Relaxed structures: P42/nmc Zn3P2(101) on F-43m InP(111)B

1 cell of Zn3P2(101) on 8 of InP(111)B, with [010] along [10-1]; the film is strained by +4.1% and +4.1% in the plane and −2.2% along its normal. The learned potential PET-MAD placed the film on the substrate, for up to three pairs of terminations. DFT then relaxed up to 6 Å on each side of the interface, with the rest of the substrate held and the rest of the film rigid, and the same atoms of each slab alone.

The interface (56 In, 120 P and 96 Zn atoms), relaxed in r2SCAN+rVV10:
272
Lattice="8.3241 0 0 0 14.4177 0 0 0 60.48" pbc="T T F"
In 4.173 2.575 6.912
In 2.248 5.921 6.91
In 6.102 5.916 6.911
In 0.011 9.783 6.912
In 1.94 13.124 6.911
In 6.41 13.13 6.91
P 0.015 0.289 7.028
P 1.844 3.461 7.024
P 6.506 3.456 7.027
P 4.177 7.498 7.028
P 2.344 10.665 7.027
P 6.006 10.67 7.024
P 0.013 7.205 7.096
P 4.175 14.414 7.096
In 0.009 0.018 9.615
In 2.071 3.595 9.613
In 6.266 3.595 9.615
In 4.171 7.227 9.615
In 2.104 10.803 9.615
In 6.234 10.804 9.613
In 4.172 -0.001 9.706
In 0.01 7.208 9.706
P 2.083 1.206 10.504
P 6.259 1.204 10.504
P 0.007 4.796 10.504
P 4.169 4.805 10.485
P 2.097 8.413 10.504
P 6.245 8.415 10.504
P 0.007 12.014 10.485
P 4.169 12.005 10.504
In 2.081 1.202 13.044
In 6.243 1.202 13.044
In 0 4.806 13.044
In 4.162 4.806 13.044
In 2.081 8.41 13.044
In 6.243 8.41 13.044
In 0 12.015 13.044
In 4.162 12.015 13.044
P 0 2.403 13.894
P 4.162 2.403 13.894
P 2.081 6.007 13.894
P 6.243 6.007 13.894
P 0 9.612 13.894
P 4.162 9.612 13.894
P 2.081 13.216 13.894
P 6.243 13.216 13.894
In 0 2.403 16.442
In 4.162 2.403 16.442
In 2.081 6.007 16.442
In 6.243 6.007 16.442
In 0 9.612 16.442
In 4.162 9.612 16.442
In 2.081 13.216 16.442
In 6.243 13.216 16.442
P 0 0 17.292
P 4.162 0 17.292
P 2.081 3.604 17.292
P 6.243 3.604 17.292
P 0 7.209 17.292
P 4.162 7.209 17.292
P 2.081 10.813 17.292
P 6.243 10.813 17.292
In 0 0 19.841
In 4.162 0 19.841
In 2.081 3.604 19.841
In 6.243 3.604 19.841
In 0 7.209 19.841
In 4.162 7.209 19.841
In 2.081 10.813 19.841
In 6.243 10.813 19.841
P 2.081 1.202 20.69
P 6.243 1.202 20.69
P 0 4.806 20.69
P 4.162 4.806 20.69
P 2.081 8.41 20.69
P 6.243 8.41 20.69
P 0 12.015 20.69
P 4.162 12.015 20.69
In 2.081 1.202 23.239
In 6.243 1.202 23.239
In 0 4.806 23.239
In 4.162 4.806 23.239
In 2.081 8.41 23.239
In 6.243 8.41 23.239
In 0 12.015 23.239
In 4.162 12.015 23.239
P 4.167 2.401 24.081
P 8.32 2.403 24.07
P 2.083 6.017 24.065
P 6.247 6.005 24.086
P 0.002 9.606 24.109
P 4.156 9.604 24.084
P 2.079 13.216 24.096
P 6.24 13.218 24.074
In 4.209 2.402 26.628
In 8.261 2.397 26.61
In 6.253 5.976 26.63
In 2.079 6.064 26.6
In 4.113 9.575 26.628
In 2.072 13.226 26.649
In 6.198 13.271 26.614
In 0.046 9.566 26.669
P 2.071 3.616 27.3
P 6.229 10.816 27.334
P 4.131 0.018 27.506
P 4.18 7.186 27.526
P 2.079 10.832 27.522
P 8.294 14.414 27.465
P 6.241 3.599 27.554
P 8.316 7.18 27.559
Zn 8.247 0.383 29.715
Zn 4.67 6.826 29.747
In 2.121 3.924 29.759
Zn 0.363 6.932 29.835
Zn 2.286 10.648 29.809
In 6.053 10.734 29.806
Zn 4.186 14.412 29.807
Zn 6.284 3.784 29.877
P 2.015 1.248 30.666
P 6.168 1.203 30.766
P 4.289 4.73 30.848
P 8.248 4.755 30.831
P 1.923 8.49 30.803
P 4.009 12.142 30.817
P 6.168 8.371 30.878
P 8.233 12.044 30.863
Zn 6.261 13.309 31.455
Zn 0.057 9.678 31.624
Zn 4.023 2.336 31.727
Zn 1.925 13.498 31.689
Zn 4.028 8.82 31.816
Zn 0.412 2.534 31.886
Zn 4.109 5.398 33.113
Zn 8.257 5.438 33.106
Zn 6.245 1.084 33.171
Zn 4.308 11.842 33.179
Zn 8.015 11.911 33.327
Zn 1.882 8.297 33.425
Zn 6.278 8.29 33.385
P 2.021 5.973 34.01
P 6.18 6.003 34.049
P 8.24 9.622 34.047
P 3.984 9.657 34.024
P 1.966 13.231 33.997
P 6.112 13.242 34.006
P 4.117 2.371 34.052
P 8.195 2.37 34.107
Zn 0.257 0.201 34.915
Zn 3.732 0.208 34.92
Zn 1.994 3.269 34.892
Zn 6.164 3.323 34.942
Zn 2.004 11.038 34.897
Zn 1.997 6.306 36.307
Zn 4.427 9.42 36.329
Zn 7.904 9.42 36.339
Zn 6.154 13.008 36.347
Zn 6.162 6.364 36.356
P 1.998 3.602 37.218
P 4.043 7.197 37.234
P 8.274 7.192 37.239
P 2.001 10.771 37.189
P 6.163 10.808 37.188
P 6.162 3.667 37.264
P 4.123 14.396 37.254
P 8.205 14.389 37.253
Zn 1.999 1.21 37.705
Zn 6.167 1.277 37.725
Zn 4.058 4.583 37.856
Zn 8.264 4.591 37.858
Zn 2.011 8.632 38.144
Zn 0.235 12.12 38.053
Zn 3.755 12.129 38.055
Zn 6.147 10.607 39.486
Zn 4.404 7.114 39.579
Zn 7.919 7.114 39.587
Zn 4.099 0.23 39.78
Zn 8.214 0.233 39.776
Zn 1.993 3.541 39.905
Zn 6.157 3.611 39.928
P 1.995 1.148 40.371
P 6.157 1.217 40.418
P 4.034 4.845 40.382
P 8.282 4.843 40.386
P 1.999 8.432 40.441
P 6.16 8.471 40.44
P 4.114 12.043 40.4
P 8.21 12.036 40.4
Zn 2.004 6.231 41.283
Zn 0.257 9.812 41.301
Zn 3.732 9.819 41.305
Zn 1.994 12.88 41.278
Zn 6.164 12.934 41.327
Zn 1.997 1.499 42.692
Zn 6.162 1.557 42.742
Zn 4.427 4.613 42.714
Zn 7.904 4.613 42.724
Zn 6.154 8.201 42.732
P 4.043 2.389 43.62
P 8.274 2.385 43.625
P 2.001 5.964 43.575
P 6.163 6.001 43.574
P 4.123 9.589 43.639
P 8.205 9.582 43.639
P 1.998 13.213 43.603
P 6.162 13.278 43.65
Zn 1.999 10.82 44.09
Zn 6.167 10.887 44.11
Zn 4.058 14.194 44.241
Zn 8.264 14.202 44.243
Zn 0.235 7.313 44.438
Zn 3.755 7.322 44.44
Zn 2.011 3.825 44.53
Zn 6.147 5.8 45.872
Zn 4.404 2.307 45.965
Zn 7.919 2.307 45.972
Zn 4.099 9.841 46.166
Zn 8.214 9.844 46.162
Zn 1.993 13.152 46.29
Zn 6.157 13.222 46.313
P 4.034 0.038 46.767
P 8.282 0.036 46.771
P 1.999 3.626 46.826
P 6.16 3.664 46.825
P 4.114 7.236 46.786
P 8.21 7.229 46.785
P 1.995 10.759 46.757
P 6.157 10.828 46.803
Zn 2.004 1.424 47.668
Zn 0.257 5.005 47.686
Zn 3.732 5.012 47.691
Zn 1.994 8.073 47.663
Zn 6.164 8.127 47.712
Zn 6.154 3.394 49.117
Zn 1.997 11.11 49.078
Zn 6.162 11.167 49.127
Zn 4.427 14.224 49.099
Zn 7.904 14.224 49.11
P 6.158 1.205 49.871
P 1.991 1.144 50.005
P 4.135 4.721 49.989
P 8.179 4.719 49.987
P 2 8.362 49.983
P 6.161 8.453 50.006
P 4.03 12.058 49.995
P 8.285 12.05 49.997
Zn 1.999 5.995 50.483
Zn 6.16 6.111 50.505
Zn 4.069 9.101 50.835
Zn 8.254 9.105 50.832
Zn 0.236 2.502 50.872
Zn 3.755 2.498 50.868
Zn 2.015 13.399 51
Zn 6.162 0.685 52.045
Zn 4.108 5.585 52.221
Zn 8.218 5.579 52.219
Zn 4.66 11.75 52.228
Zn 7.665 11.749 52.231
Zn 1.996 8.249 52.893
P 1.999 5.887 53.174
P 6.165 6.021 53.235
P 4.047 9.624 53.196
P 8.275 9.621 53.196
P 4.132 2.389 53.254
P 8.185 2.387 53.259
P 1.997 13.221 53.396
Zn 1.997 3.42 53.458
Zn 6.157 3.599 53.523
Zn 6.161 8.436 53.501
P 6.161 13.26 53.454
Zn 0.039 0.052 53.563
Zn 3.959 0.052 53.561
Zn 2.001 10.907 53.613

The strained slab of P42/nmc Zn3P2(101) alone (64 P and 96 Zn atoms), relaxed in r2SCAN+rVV10:
160
Lattice="8.3241 0 0 0 14.4177 0 0 0 38.4" pbc="T T F"
Zn 6.161 3.499 7.61
Zn 4.188 14.377 7.643
Zn 8.137 14.377 7.645
P 2.001 1.192 7.722
Zn 2 6.011 7.733
Zn 2.003 10.872 7.68
Zn 6.164 10.98 7.718
P 6.163 1.195 7.819
P 2.003 8.425 7.92
P 4.051 12.043 7.929
P 8.278 12.043 7.932
P 4.106 4.815 7.986
P 8.218 4.815 7.986
P 6.167 8.516 8.018
Zn 6.161 6.154 8.192
Zn 0.491 2.694 8.976
Zn 3.508 2.693 8.979
Zn 4.047 8.832 8.957
Zn 8.285 8.834 8.959
Zn 2.001 13.773 9.148
Zn 6.16 1.008 10.207
Zn 4.103 5.394 10.345
Zn 8.221 5.397 10.344
Zn 4.416 11.919 10.314
Zn 7.911 11.916 10.318
Zn 2.002 8.355 10.708
Zn 6.166 8.442 10.694
P 4.117 2.383 11.211
P 8.209 2.379 11.209
P 2 6.016 11.191
P 6.162 6.096 11.237
P 4.04 9.71 11.213
P 8.289 9.709 11.219
P 6.164 13.277 11.2
P 2.003 13.232 11.316
Zn 0.26 0.206 12.104
Zn 3.735 0.214 12.108
Zn 1.997 3.274 12.081
Zn 6.167 3.328 12.13
Zn 2.007 11.043 12.086
Zn 2 6.312 13.495
Zn 6.164 6.369 13.545
Zn 4.43 9.426 13.517
Zn 7.907 9.426 13.527
Zn 6.157 13.014 13.535
P 2.001 3.608 14.406
P 4.046 7.202 14.422
P 8.277 7.198 14.428
P 2.003 10.777 14.377
P 6.166 10.814 14.377
P 4.126 14.402 14.442
P 8.207 14.395 14.441
P 6.165 3.672 14.452
Zn 2.002 1.215 14.893
Zn 6.17 1.282 14.913
Zn 4.06 4.588 15.044
Zn 8.267 4.597 15.046
Zn 0.237 12.125 15.241
Zn 3.758 12.134 15.243
Zn 2.014 8.637 15.333
Zn 6.149 10.613 16.674
Zn 4.407 7.119 16.767
Zn 7.922 7.119 16.775
Zn 4.102 0.236 16.968
Zn 8.217 0.239 16.965
Zn 1.996 3.546 17.093
Zn 6.16 3.617 17.116
P 1.998 1.154 17.56
P 6.16 1.222 17.606
P 8.285 4.848 17.574
P 4.037 4.85 17.57
P 2.002 8.438 17.629
P 6.162 8.476 17.628
P 4.117 12.049 17.589
P 8.213 12.041 17.588
Zn 2.007 6.236 18.471
Zn 0.26 9.817 18.489
Zn 3.735 9.825 18.494
Zn 1.997 12.885 18.466
Zn 6.167 12.939 18.515
Zn 2 1.505 19.881
Zn 6.164 1.562 19.93
Zn 4.43 4.619 19.902
Zn 7.907 4.619 19.912
Zn 6.157 8.207 19.921
P 4.046 2.395 20.808
P 8.277 2.391 20.813
P 2.003 5.97 20.763
P 6.166 6.007 20.762
P 4.126 9.595 20.827
P 8.207 9.588 20.827
P 2.001 13.218 20.791
P 6.165 13.283 20.838
Zn 2.002 10.826 21.279
Zn 6.17 10.893 21.298
Zn 4.06 14.199 21.429
Zn 8.267 14.207 21.431
Zn 0.237 7.318 21.627
Zn 3.758 7.327 21.628
Zn 2.014 3.83 21.718
Zn 6.149 5.806 23.06
Zn 4.407 2.312 23.153
Zn 7.922 2.312 23.16
Zn 8.217 9.849 23.35
Zn 4.102 9.847 23.354
Zn 1.996 13.157 23.478
Zn 6.16 13.227 23.501
P 1.998 10.764 23.945
P 4.037 0.043 23.955
P 8.285 0.041 23.96
P 2.002 3.631 24.014
P 6.162 3.67 24.014
P 4.117 7.242 23.974
P 8.213 7.234 23.973
P 6.16 10.833 23.992
Zn 2.007 1.429 24.856
Zn 0.26 5.01 24.874
Zn 3.735 5.018 24.879
Zn 1.997 8.078 24.851
Zn 6.167 8.132 24.9
Zn 6.157 3.4 26.306
Zn 2 11.116 26.266
Zn 6.164 11.173 26.315
Zn 4.43 14.23 26.288
Zn 7.907 14.23 26.298
P 6.161 1.21 27.059
P 1.993 1.149 27.193
P 4.137 4.726 27.177
P 8.182 4.725 27.175
P 2.003 8.367 27.171
P 6.164 8.458 27.194
P 4.033 12.063 27.183
P 8.288 12.056 27.185
Zn 2.001 6.001 27.671
Zn 6.163 6.116 27.693
Zn 4.072 9.106 28.023
Zn 8.256 9.11 28.02
Zn 0.239 2.507 28.06
Zn 3.758 2.503 28.056
Zn 2.018 13.405 28.188
Zn 6.164 0.69 29.233
Zn 4.111 5.59 29.41
Zn 8.221 5.585 29.407
Zn 4.662 11.755 29.416
Zn 7.668 11.755 29.419
Zn 1.999 8.255 30.082
P 4.135 2.394 30.442
P 8.188 2.393 30.448
P 2.002 5.893 30.362
P 6.168 6.026 30.423
P 4.05 9.63 30.384
P 8.278 9.626 30.384
Zn 1.999 3.425 30.646
P 2 13.226 30.584
P 6.163 13.266 30.642
Zn 3.962 0.058 30.749
Zn 6.16 3.605 30.711
Zn 6.164 8.442 30.689
Zn 0.042 0.057 30.751
Zn 2.004 10.912 30.801

The interface (56 In, 120 P and 96 Zn atoms), relaxed in r2SCAN+rVV10:
272
Lattice="8.3241 0 0 0 14.4177 0 0 0 60.48" pbc="T T F"
In 4.173 2.575 6.883
In 2.248 5.921 6.882
In 6.102 5.916 6.882
In 0.011 9.783 6.883
In 1.94 13.124 6.882
In 6.41 13.13 6.882
P 0.015 0.289 6.999
P 1.844 3.461 6.995
P 6.506 3.456 6.998
P 4.177 7.498 6.999
P 2.344 10.665 6.998
P 6.006 10.67 6.995
P 0.013 7.205 7.067
P 4.175 14.414 7.067
In 0.009 0.018 9.587
In 2.071 3.595 9.584
In 6.266 3.595 9.587
In 4.171 7.227 9.587
In 2.104 10.803 9.587
In 6.234 10.804 9.584
In 4.172 -0.001 9.677
In 0.01 7.208 9.677
P 2.083 1.206 10.475
P 6.259 1.204 10.475
P 0.007 4.796 10.475
P 4.169 4.805 10.456
P 2.097 8.413 10.475
P 6.245 8.415 10.475
P 0.007 12.014 10.456
P 4.169 12.005 10.475
In 2.081 1.202 13.015
In 6.243 1.202 13.015
In 0 4.806 13.015
In 4.162 4.806 13.015
In 2.081 8.41 13.015
In 6.243 8.41 13.015
In 0 12.015 13.015
In 4.162 12.015 13.015
P 0 2.403 13.865
P 4.162 2.403 13.865
P 2.081 6.007 13.865
P 6.243 6.007 13.865
P 0 9.612 13.865
P 4.162 9.612 13.865
P 2.081 13.216 13.865
P 6.243 13.216 13.865
In 0 2.403 16.413
In 4.162 2.403 16.413
In 2.081 6.007 16.413
In 6.243 6.007 16.413
In 0 9.612 16.413
In 4.162 9.612 16.413
In 2.081 13.216 16.413
In 6.243 13.216 16.413
P 0 0 17.263
P 4.162 0 17.263
P 2.081 3.604 17.263
P 6.243 3.604 17.263
P 0 7.209 17.263
P 4.162 7.209 17.263
P 2.081 10.813 17.263
P 6.243 10.813 17.263
In 0 0 19.812
In 4.162 0 19.812
In 2.081 3.604 19.812
In 6.243 3.604 19.812
In 0 7.209 19.812
In 4.162 7.209 19.812
In 2.081 10.813 19.812
In 6.243 10.813 19.812
P 2.081 1.202 20.661
P 6.243 1.202 20.661
P 0 4.806 20.661
P 4.162 4.806 20.661
P 2.081 8.41 20.661
P 6.243 8.41 20.661
P 0 12.015 20.661
P 4.162 12.015 20.661
In 2.081 1.202 23.21
In 6.243 1.202 23.21
In 0 4.806 23.21
In 4.162 4.806 23.21
In 2.081 8.41 23.21
In 6.243 8.41 23.21
In 0 12.015 23.21
In 4.162 12.015 23.21
P 0.011 9.604 24.015
P 4.149 9.602 24.038
P 6.241 13.233 24.04
P 4.166 2.401 24.06
P 8.322 2.399 24.083
P 2.08 6.012 24.066
P 6.245 6.008 24.1
P 2.079 13.216 24.08
In 0.084 9.556 26.547
In 4.206 2.39 26.612
In 8.287 2.375 26.647
In 2.109 6.057 26.618
In 4.072 9.553 26.582
In 2.055 13.229 26.641
In 6.231 13.334 26.584
In 6.243 5.988 26.674
P 6.244 10.818 27.04
P 2.091 3.608 27.362
P 4.128 0.008 27.521
P 6.245 3.588 27.549
P 0.013 7.204 27.525
P 2.075 10.825 27.496
P 4.182 7.208 27.558
P 8.315 14.409 27.56
In 6.165 10.869 29.473
Zn 4.08 0.206 29.828
Zn 3.79 7.03 29.84
Zn 0.076 7.719 29.775
Zn 1.852 10.654 29.788
Zn 8.215 0.023 29.887
In 2.149 3.728 29.861
Zn 6.141 3.671 29.869
P 1.984 1.142 30.806
P 6.165 1.062 30.793
P 8.226 4.697 30.828
P 4.293 4.873 30.809
P 2.165 8.486 30.775
P 6.366 8.602 30.837
P 4.225 12.024 30.8
P 8.29 11.975 30.768
Zn 8.095 2.371 31.443
Zn 6.245 6.313 31.629
Zn 2.07 13.038 31.606
Zn 4.192 9.776 31.719
Zn 6.148 13.146 31.747
Zn 7.789 10.033 32.042
Zn 1.843 8.052 33.018
Zn 6.109 1.385 33.14
Zn 2.175 1.546 33.112
Zn 3.816 4.573 33.066
Zn 0.282 4.712 33.159
P 6.301 5.993 33.948
P 8.277 2.317 34.011
P 2.124 5.957 34.003
P 2.138 13.198 33.982
P 4.185 2.404 34.079
P 4.245 9.565 34.077
P 6.326 13.16 34.098
P 0.198 9.582 34.166
Zn 2.242 10.85 34.509
Zn 6.257 10.789 34.522
Zn 0.064 14.171 34.648
Zn 4.216 14.058 34.694
Zn 4.5 7.314 34.87
Zn 8.021 7.323 34.871
Zn 6.276 3.826 34.961
Zn 2.088 5.801 36.303
Zn 0.345 2.308 36.396
Zn 3.86 2.308 36.404
Zn 0.04 9.842 36.597
Zn 4.155 9.845 36.593
Zn 2.098 13.223 36.744
Zn 6.258 13.153 36.721
P 4.223 0.037 37.203
P 8.299 0.039 37.198
P 0.055 7.237 37.217
P 4.151 7.23 37.216
P 2.098 10.829 37.235
P 6.26 10.76 37.188
P 6.264 3.627 37.258
P 2.101 3.665 37.257
Zn 6.269 1.425 38.099
Zn 4.522 5.006 38.117
Zn 7.997 5.013 38.122
Zn 2.105 8.128 38.144
Zn 6.259 8.074 38.094
Zn 2.095 3.395 39.549
Zn 6.262 11.111 39.509
Zn 0.368 14.225 39.531
Zn 3.845 14.225 39.541
Zn 2.103 11.169 39.558
P 2.104 1.196 40.39
P 6.266 1.158 40.391
P 6.263 8.407 40.42
P 4.215 11.998 40.441
P 8.308 12.002 40.436
P 0.064 4.784 40.456
P 4.146 4.776 40.455
P 2.103 8.472 40.466
Zn 6.264 6.014 40.907
Zn 2.108 6.082 40.927
Zn 4.205 9.396 41.06
Zn 8.323 9.388 41.057
Zn 4.5 2.507 41.255
Zn 8.021 2.516 41.257
Zn 6.276 13.437 41.346
Zn 2.088 0.994 42.688
Zn 0.345 11.919 42.781
Zn 3.86 11.918 42.789
Zn 0.04 5.035 42.982
Zn 4.155 5.038 42.978
Zn 6.258 8.346 43.107
Zn 2.098 8.416 43.13
P 0.055 2.43 43.602
P 4.151 2.423 43.601
P 2.098 6.022 43.62
P 6.26 5.953 43.573
P 4.223 9.648 43.588
P 8.299 9.65 43.584
P 6.264 13.238 43.643
P 2.101 13.276 43.642
Zn 4.522 0.199 44.502
Zn 7.997 0.206 44.507
Zn 2.105 3.321 44.529
Zn 6.259 3.267 44.48
Zn 6.269 11.036 44.485
Zn 6.262 6.304 45.894
Zn 2.103 6.362 45.944
Zn 0.368 9.418 45.916
Zn 3.845 9.418 45.926
Zn 2.095 13.006 45.934
P 6.263 3.6 46.805
P 4.215 7.191 46.827
P 8.308 7.194 46.822
P 2.104 10.806 46.776
P 6.266 10.769 46.777
P 0.064 14.394 46.841
P 4.146 14.387 46.84
P 2.103 3.665 46.852
Zn 6.264 1.208 47.292
Zn 2.108 1.275 47.312
Zn 4.205 4.589 47.445
Zn 8.323 4.581 47.443
Zn 4.5 12.118 47.64
Zn 8.021 12.126 47.642
Zn 6.276 8.63 47.732
Zn 2.088 10.605 49.074
Zn 0.345 7.112 49.166
Zn 3.86 7.112 49.174
Zn 0.04 0.228 49.368
Zn 4.155 0.231 49.364
Zn 2.099 3.607 49.474
Zn 6.257 3.561 49.47
P 6.26 1.161 49.832
P 2.098 8.461 49.948
P 2.098 1.234 50.026
P 4.236 4.861 50
P 8.281 4.863 49.999
P 6.255 8.408 50.042
P 0.068 12.03 49.968
P 4.135 12.027 49.966
Zn 4.508 9.798 50.925
Zn 8.009 9.794 50.925
Zn 6.26 12.768 50.914
Zn 6.27 6.217 50.997
Zn 2.103 12.932 50.952
Zn 6.265 1.635 52.071
Zn 0.646 4.414 52.23
Zn 3.55 4.414 52.231
Zn 2.094 8.052 52.172
Zn 2.099 1.843 52.303
P 6.264 13.15 53.24
P 4.311 2.351 53.307
P 8.215 2.351 53.314
P 0.077 9.623 53.265
P 4.124 9.619 53.267
P 2.102 13.247 53.279
P 2.096 6.028 53.411
P 6.258 6.032 53.371
Zn 6.262 10.746 53.427
Zn 2.102 10.883 53.445
Zn 4.207 14.269 53.393
Zn 8.32 14.263 53.396
Zn 4.294 7.273 53.525
Zn 8.223 7.274 53.524
Zn 6.264 3.748 53.67

The strained slab of P42/nmc Zn3P2(101) alone (64 P and 96 Zn atoms), relaxed in r2SCAN+rVV10:
160
Lattice="8.3241 0 0 0 14.4177 0 0 0 38.4" pbc="T T F"
Zn 2.106 10.668 7.523
Zn 0.144 7.125 7.697
Zn 4.071 7.125 7.7
Zn 0.054 0.135 7.83
Zn 4.16 0.135 7.829
Zn 6.268 3.536 7.77
Zn 2.107 3.64 7.759
P 6.268 8.388 7.787
P 2.107 1.249 7.946
P 6.269 1.155 7.94
P 4.233 4.779 7.929
P 8.305 4.78 7.925
P 2.107 8.377 7.86
P 0.147 12.045 7.9
P 4.065 12.044 7.9
Zn 6.268 12.625 8.872
Zn 6.273 6.373 9.041
Zn 4.799 9.979 8.97
Zn 7.736 9.979 8.969
Zn 2.106 12.75 9.157
Zn 6.267 1.545 10.246
Zn 2.105 8.166 10.228
Zn 2.111 1.657 10.262
Zn 0.371 4.6 10.263
Zn 3.847 4.6 10.268
P 4.222 2.378 11.25
P 8.317 2.377 11.243
P 2.107 5.988 11.176
P 0.074 9.556 11.214
P 4.137 9.553 11.215
P 6.268 13.149 11.173
P 6.27 5.955 11.26
P 2.107 13.256 11.388
Zn 2.106 10.853 11.725
Zn 6.267 10.8 11.781
Zn 4.237 14.194 11.828
Zn 8.3 14.191 11.826
Zn 6.281 3.804 12.142
Zn 4.505 7.292 12.051
Zn 8.026 7.301 12.052
Zn 2.093 5.779 13.484
Zn 0.35 2.286 13.577
Zn 3.865 2.286 13.585
Zn 0.045 9.82 13.778
Zn 4.161 9.823 13.774
Zn 6.263 13.131 13.902
Zn 2.104 13.201 13.925
P 4.228 0.015 14.384
P 8.304 0.017 14.379
P 2.106 3.643 14.438
P 6.27 3.605 14.438
P 0.061 7.215 14.398
P 4.156 7.208 14.397
P 6.265 10.738 14.369
P 2.103 10.807 14.416
Zn 6.275 1.403 15.28
Zn 4.527 4.984 15.298
Zn 8.003 4.992 15.303
Zn 2.11 8.106 15.324
Zn 6.264 8.052 15.275
Zn 2.1 3.373 16.73
Zn 2.108 11.147 16.739
Zn 6.267 11.089 16.69
Zn 0.374 14.203 16.712
Zn 3.85 14.203 16.722
P 6.271 1.136 17.572
P 2.109 1.174 17.571
P 0.069 4.762 17.637
P 4.151 4.755 17.636
P 2.109 8.45 17.647
P 6.268 8.385 17.601
P 4.221 11.976 17.622
P 8.313 11.98 17.617
Zn 6.269 5.993 18.088
Zn 2.113 6.06 18.108
Zn 0.004 9.366 18.238
Zn 4.21 9.374 18.241
Zn 4.505 2.485 18.436
Zn 8.026 2.494 18.438
Zn 6.281 13.415 18.527
Zn 2.093 0.972 19.869
Zn 0.35 11.897 19.962
Zn 3.865 11.897 19.97
Zn 0.045 5.013 20.163
Zn 4.161 5.016 20.159
Zn 6.263 8.324 20.288
Zn 2.104 8.394 20.31
P 0.061 2.408 20.783
P 4.156 2.401 20.782
P 6.265 5.931 20.754
P 2.103 6 20.801
P 4.228 9.626 20.769
P 8.304 9.628 20.765
P 6.27 13.216 20.824
P 2.106 13.254 20.823
Zn 4.527 0.177 21.683
Zn 8.003 0.184 21.688
Zn 6.264 3.245 21.66
Zn 2.11 3.299 21.71
Zn 6.275 11.014 21.666
Zn 2.108 6.34 23.125
Zn 6.267 6.282 23.075
Zn 0.374 9.396 23.097
Zn 3.85 9.396 23.107
Zn 2.1 12.984 23.115
P 2.109 3.643 24.032
P 6.268 3.578 23.986
P 4.221 7.169 24.007
P 8.313 7.173 24.002
P 6.271 10.747 23.957
P 2.109 10.784 23.956
P 0.069 14.372 24.022
P 4.151 14.365 24.021
Zn 6.269 1.186 24.473
Zn 2.113 1.253 24.493
Zn 0.004 4.559 24.624
Zn 4.21 4.567 24.626
Zn 4.505 12.096 24.821
Zn 8.026 12.104 24.823
Zn 6.281 8.608 24.913
Zn 0.35 7.09 26.347
Zn 2.093 10.583 26.254
Zn 3.865 7.09 26.355
Zn 0.045 0.206 26.549
Zn 4.161 0.209 26.544
Zn 6.262 3.539 26.651
Zn 2.104 3.585 26.655
P 6.265 1.139 27.013
P 2.103 8.439 27.129
P 0.073 12.008 27.149
P 4.14 12.005 27.147
P 2.103 1.212 27.207
P 4.242 4.84 27.181
P 8.287 4.841 27.18
P 6.261 8.386 27.223
Zn 4.513 9.776 28.106
Zn 8.014 9.772 28.105
Zn 6.265 12.746 28.096
Zn 2.108 12.91 28.133
Zn 6.276 6.195 28.178
Zn 6.271 1.613 29.251
Zn 0.651 4.392 29.41
Zn 3.555 4.393 29.412
Zn 2.099 8.03 29.353
Zn 2.105 1.822 29.483
P 0.083 9.601 30.446
P 4.129 9.597 30.448
P 6.269 13.128 30.421
P 4.316 2.329 30.488
P 8.22 2.329 30.495
P 2.107 13.225 30.459
P 2.102 6.006 30.592
P 6.263 6.01 30.552
Zn 6.267 10.724 30.608
Zn 2.107 10.861 30.625
Zn 0.002 14.241 30.577
Zn 4.212 14.247 30.574
Zn 4.3 7.251 30.706
Zn 8.228 7.252 30.705
Zn 6.27 3.726 30.851
